Relaxed structures from a DFT study of the aqueous equilibrium [WO2(O2)(OH)]⁻ ⇌ [WO3(O2)]²⁻ + H⁺; ligand, in any protonation state: peroxide

They can include metastable forms and fragments. Learned potentials proposed many of the starting structures.

A dissolved species (5 O and 1 W atoms, charge -2, singlet), relaxed in B3LYP-D4 in a continuum of water:
6
pbc="F F F"
W 0.237 0.124 -0.109
O -1.133 -0.419 1.231
O -1.482 -0.972 -0.123
O 1.185 1.011 1.129
O 1.36 -1.079 -0.783
O -0.167 1.335 -1.345

A dissolved species (5 O and 1 W atoms, charge -2, singlet), relaxed in B3LYP-D4 in a continuum of water:
6
pbc="F F F"
W 0.08 -0.261 0.087
O -0.385 1.219 -1.199
O -0.431 1.681 0.231
O -0.526 -1.558 -0.987
O -0.579 -0.679 1.698
O 1.842 -0.402 0.171

A dissolved species (2 H, 6 O and 1 W atoms, charge -2, singlet), relaxed in B3LYP-D4 in a continuum of water:
9
pbc="F F F"
W -0.195 -0.272 -0.558
O 0.416 0.918 1.121
O 1.856 0.841 1.343
O -1.822 0.426 0.403
O 0.366 0.824 -1.829
O -1.224 -1.464 -1.398
O 1.193 -1.296 -0.048
H -2.632 0.076 0.003
H 2.042 -0.053 0.962

A dissolved species (2 H, 6 O and 1 W atoms, charge -2, singlet), relaxed in B3LYP-D4 in a continuum of water:
9
pbc="F F F"
W -0.402 -0.312 0.411
O -0.526 1.642 0.55
O 0.015 2.515 -0.467
O 0.478 -2.063 0.127
O -0.48 -0.514 2.166
O 1.009 0.254 -0.844
O -1.967 -0.651 -0.33
H 1.022 -2.125 -0.672
H 0.852 1.255 -0.941

A dissolved species (2 H, 6 O and 1 W atoms, charge -2, singlet), relaxed in B3LYP-D4 in a continuum of water:
9
pbc="F F F"
W 0.351 -0.157 0.283
O 0.033 1.787 0.339
O -1.206 2.36 -0.133
O -1.132 0.028 -0.987
O 2.1 0.073 0.163
O 0.334 -1.97 -0.543
O -0.092 -0.588 1.935
H -1.44 0.994 -0.856
H 1.051 -2.528 -0.201

A dissolved species with 12 outer waters (24 H, 17 O and 1 W atoms, charge -2, singlet), relaxed in B3LYP-D4 in a continuum of water:
42
pbc="F F F"
W 0.52 0.797 0.403
O -1.174 0.973 1.418
O -1.437 0.391 0.068
O 1.506 1.264 1.836
O 1.186 -0.773 -0.118
O 0.843 2.028 -0.828
O 0.365 -1.369 -2.724
H 0.038 -0.477 -2.994
H 0.702 -1.221 -1.812
O 1.229 -0.418 4.069
H 1.781 -1.202 3.858
H 1.325 0.168 3.287
O -2.797 1.74 -1.875
H -3.558 1.142 -2.055
H -2.351 1.325 -1.098
O -0.415 1.251 -3.267
H 0.132 1.582 -2.523
H -1.331 1.388 -2.933
O -1.677 -3.114 -2.357
H -0.939 -2.474 -2.544
H -2.167 -3.182 -3.19
O -4.769 -0.219 -2.101
H -4.228 -0.82 -1.525
H -4.786 -0.653 -2.967
O -3.149 -1.724 -0.474
H -2.632 -2.254 -1.129
H -2.52 -1.033 -0.167
O 3.395 -1.96 0.842
H 3.764 -2.575 0.191
H 2.575 -1.58 0.43
O 2.813 -2.662 3.428
H 3.646 -2.605 3.919
H 3.06 -2.473 2.49
O 0.919 3.29 3.573
H 0.851 2.861 4.439
H 1.132 2.553 2.95
O -1.155 4.036 -1.193
H -1.879 3.454 -1.49
H -0.422 3.408 -1.025
O 4.208 0.574 1.849
H 3.277 0.891 1.865
H 4.121 -0.327 1.476

A dissolved species with 12 outer waters (24 H, 17 O and 1 W atoms, charge -2, singlet), relaxed in B3LYP-D4 in a continuum of water:
42
pbc="F F F"
W -0.033 -0.08 1.918
O -0.392 -0.205 3.88
O -1.197 -1.199 3.101
O 1.424 0.943 2.189
O 0.564 -1.39 0.862
O -1.164 0.938 1.007
O -1.341 0.319 -1.74
H -1.414 0.551 -0.789
H -0.381 0.132 -1.839
O -1.52 3.917 3.066
H -1.667 4.762 3.516
H -0.535 3.815 3.027
O -2.272 1.732 4.652
H -1.611 1.051 4.398
H -2.037 2.513 4.102
O 1.394 -0.323 -1.549
H 1.133 -0.791 -0.719
H 1.777 0.525 -1.211
O 1.185 3.518 2.94
H 1.294 2.561 2.693
H 1.585 3.596 3.818
O -0.259 3.259 -0.252
H -0.635 2.482 0.223
H -0.699 3.248 -1.115
O 2.24 1.995 -0.281
H 1.43 2.542 -0.395
H 2.095 1.601 0.609
O -0.5 -3.614 -0.338
H -0.09 -2.842 0.119
H 0.101 -3.816 -1.095
O -1.177 -3.221 -4.167
H -0.935 -2.47 -4.729
H -1.652 -2.82 -3.392
O 0.981 -4.139 -2.639
H 0.274 -3.829 -3.251
H 1.697 -3.466 -2.723
O 2.943 -2.166 -2.797
H 3.093 -1.884 -3.712
H 2.433 -1.426 -2.378
O -2.347 -2.252 -1.897
H -2.03 -1.318 -1.833
H -1.755 -2.749 -1.281
